Relaxed structures from a DFT study of the reaction Hf-N-H* + AlMe3 → Hf-N-AlMe2* + CH4 (next cycle's ligand exchange; following N-H* + HfCl4 → N-HfCl3* + HCl and then N-HfCl3* + NH3 → N-HfCl2(NH2)* + HCl and then N-HfCl2(NH2)* + NH3 → N-HfCl(NH2)2* + HCl and then N-HfCl(NH2)2* + NH3 → N-Hf(NH2)3* + HCl; the grafted Hf is bonded to one N and two NH2 of the surface) on β-Si3N4(0001) with 6.0 NH2 and 6.0 NH per nm²

They can include metastable forms and reference structures, such as a clean host or a free molecule. Learned potentials proposed many of the starting structures, and made any amorphous part.

A slab (AlC2H55HfN72Si45), relaxed in r2SCAN+rVV10 with the first 60 atoms held:
176
Lattice="13.1581 0 0 -6.5791 11.3953 0 0 0 27.5" pbc="T T F"
H 10.907 0.976 6
H 6.859 1.361 6
H 1.971 1.461 6
H 4.328 4.775 6
H 0.28 5.159 6
H 8.55 5.26 6
H -2.251 8.573 6
H 6.859 8.958 6
H 1.971 9.058 6
H 4.546 1.866 6.36
H -0.657 2.727 6.36
H 9.268 3.005 6.359
H -2.033 5.664 6.36
H 5.922 6.525 6.36
H 2.69 6.803 6.359
H 4.546 9.463 6.36
H -0.657 10.323 6.36
H -3.89 10.602 6.359
N 8.772 0 7.197
Si 10.487 0.212 7.197
Si 7.731 1.378 7.197
Si 1.52 2.207 7.197
N -0.203 2.392 7.197
N 4.609 2.426 7.197
N 8.752 2.779 7.197
N 2.193 3.798 7.197
Si 3.908 4.011 7.197
Si 1.152 5.177 7.197
Si 8.099 6.006 7.197
N -1.97 6.225 7.197
N 6.376 6.19 7.197
N 2.173 6.577 7.197
N -4.386 7.597 7.197
Si -2.672 7.809 7.197
Si 7.731 8.975 7.197
Si 1.52 9.804 7.197
N -0.203 9.989 7.197
N 4.609 10.023 7.197
N -4.406 10.375 7.197
N 4.386 0 8.649
N 10.985 1.02 8.649
N 1.97 1.372 8.649
N 6.782 1.406 8.649
Si 5.059 1.591 8.649
Si -1.152 2.42 8.649
Si 9.251 3.586 8.649
N -2.193 3.798 8.649
N 4.406 4.818 8.649
N 0.203 5.205 8.649
N 8.549 5.171 8.649
Si -1.52 5.39 8.649
Si 5.427 6.218 8.649
Si 2.672 7.384 8.649
N 4.386 7.597 8.649
N -2.173 8.617 8.649
N 1.97 8.969 8.649
N 6.782 9.003 8.649
Si 5.059 9.188 8.649
Si -1.152 10.017 8.649
Si -3.908 11.183 8.649
N 8.772 0.003 10.118
Si 10.492 0.199 10.098
Si 7.736 1.388 10.097
Si 1.505 2.209 10.101
N -0.22 2.397 10.094
N 4.615 2.413 10.094
N 8.754 2.792 10.097
N 2.192 3.798 10.129
Si 3.912 3.998 10.102
Si 1.158 5.189 10.103
Si 8.086 6.005 10.102
N -1.963 6.213 10.096
N 6.361 6.189 10.095
N 2.186 6.586 10.095
N -4.385 7.595 10.125
Si -2.664 7.803 10.1
Si 7.74 8.984 10.1
Si 1.502 9.808 10.091
N -0.223 9.99 10.109
N 4.623 10.012 10.097
N -4.402 10.39 10.098
N 10.994 1.001 11.55
N 6.785 1.406 11.549
N 1.998 8.984 11.526
N 4.382 0 11.646
N 1.95 1.38 11.56
Si 5.065 1.58 11.552
Si -1.17 2.412 11.552
Si 9.232 3.596 11.565
N 4.413 4.797 11.557
N 0.214 5.22 11.558
N 8.524 5.172 11.558
Si -1.506 5.383 11.555
Si 5.418 6.2 11.557
Si 2.675 7.403 11.552
N -2.186 8.612 11.555
N 6.803 9.014 11.557
Si 5.084 9.179 11.551
Si -1.141 10.005 11.614
Si -3.908 11.201 11.555
N 10.952 3.798 11.653
N 4.395 7.593 11.653
N -0.171 2.43 12.935
N 4.552 2.443 12.944
N 8.724 2.716 12.95
N 6.415 6.204 12.945
N -2.014 6.25 12.94
N 2.166 6.549 12.943
N 4.597 10.056 12.939
N -4.406 10.33 12.947
Si 10.488 0.224 13.01
Si 7.723 1.324 12.995
Si 1.52 2.228 13.01
Si 3.898 4.028 13.023
Si 1.145 5.177 13.023
Si 8.107 6.002 13.02
Si -2.702 7.809 12.984
Si 7.723 8.966 13.024
Si 1.5 9.817 12.956
N -0.175 9.975 12.995
N 2.214 11.384 13.126
N 2.192 3.81 13.167
N 8.756 7.595 13.155
H 4.062 1.813 13.579
H 9.49 2.663 13.622
H -0.506 3.111 13.618
H -2.443 5.617 13.616
H 2.909 6.512 13.64
H 6.056 6.856 13.639
H 4.357 9.422 13.692
H -3.762 10.482 13.719
N 10.904 1.123 14.422
N 6.727 1.193 14.43
N 2.055 1.425 14.447
H 5.935 1.83 14.409
N 4.328 4.927 14.43
N 0.157 5.093 14.438
N 8.689 5.188 14.426
N -2.164 8.567 14.478
N 6.752 8.908 14.453
N 1.773 9.104 14.513
H 1.69 0.505 14.644
H 11.872 1.363 14.575
H 8.38 4.24 14.582
H 5.307 5.106 14.599
H -0.507 5.841 14.572
H 1.563 8.119 14.623
H 6.186 9.711 14.679
H -1.642 7.881 15.019
H -2.933 8.854 15.074
H 2.569 9.33 15.092
Hf -0.481 10.155 15.174
H 10.445 0.855 15.28
H 7.26 1.387 15.272
H 1.997 2.009 15.271
H 3.859 4.642 15.278
H 0.678 4.934 15.291
H 8.664 5.73 15.279
H 7.218 8.552 15.276
H 4.067 0.696 15.478
N -2.094 11.246 15.843
H 1.937 11.212 16.446
N -0.443 8.711 16.605
N 1.011 10.925 16.743
H -2.613 10.975 16.67
H 2.643 7.48 16.753
H -0.96 7.871 16.832
H 3.502 8.943 17.217
H 7.214 0.293 17.298
C 2.674 8.278 17.506
Al 0.932 9.243 17.741
H 2.999 7.808 18.441
C 0.442 9.591 19.622
H -0.43 10.248 19.712
H 0.188 8.669 20.157
H 1.254 10.057 20.191
